Crystal record: Cs2Pb2I4ClBr (Amm2)

Cs2Pb2I4ClBr was derived from Cs2Pb2Cl5Br (Amm2; itself a constructed crystal) by replacing 80% of the Cl by I in an ordered pattern.

How was it computed?
We optimised the atoms and lattice with plane-wave r2SCAN in our DFT code, keeping the symmetry. We then ran the hybrid HSE06 (our DFT code) on the result.

Computing times, on virtual CPUs of a shared AMD EPYC server
Method | k-points | One run
r2SCAN (our DFT code) | 5×3×3 | 95 s on 1 CPU
r2SCAN+SOC (our DFT code) | 5×3×3 | 1.7 min on 2 CPUs
B3LYP (VASP) | 3×2×2 | not given
HSE06 (our DFT code) | 3×2×2 | 52 s on 2 CPUs
One run is the wall time to compute the 10-atom cell from scratch, at fixed geometry with those k-points, plus any analysis of its bands, orbitals and charges, which differs between methods.

A machine-learned potential finds that this structure, once disturbed, distorts and gains at least 9 meV per atom. Spin-orbit coupling is left out of the properties listed below, though the crystal holds I and Pb. The formation energy's elemental references include the Br2 molecule and the I2 molecule.

Where are the atoms?
The crystal is orthorhombic (Amm2). Its primitive cell in JSON:
{"lattice_angstrom": [[6.395, 0.0, 0.0], [0.0, 5.6553, 6.2579], [0.0, -5.6553, 6.2579]], "species": ["Cl", "I", "I", "I", "I", "Br", "Cs", "Cs", "Pb", "Pb"], "fractional": [[0.5, 0.6475, 0.6475], [0.0, 0.9665, 0.4993], [0.0, 0.4993, 0.9665], [0.5, 0.172, 0.782], [0.5, 0.782, 0.172], [0.5, 0.2752, 0.2752], [0.0, 0.0142, 0.0142], [0.0, 0.4757, 0.4757], [0.5, 0.9611, 0.4849], [0.5, 0.4849, 0.9611]]}

What does the calculation predict?
Property | Method and value
Band gap (eV) | r2SCAN gives 1.96, HSE06 gives 2.17
Formation energy (eV/atom) | r2SCAN gives −1.447
Volume per atom (Å³) | r2SCAN gives 45.26
Harmonic-mean electron mass (m_e) | r2SCAN gives 0.212

In r2SCAN the gap is direct; the valence edge is mainly I p and Pb s; the conduction edge is mainly Pb p. r2SCAN+SOC in our DFT code disagrees on the band gap, giving 0.94 eV.

What is known of its stability?
At 0 K, r2SCAN finds a vibration that is very soft or unstable.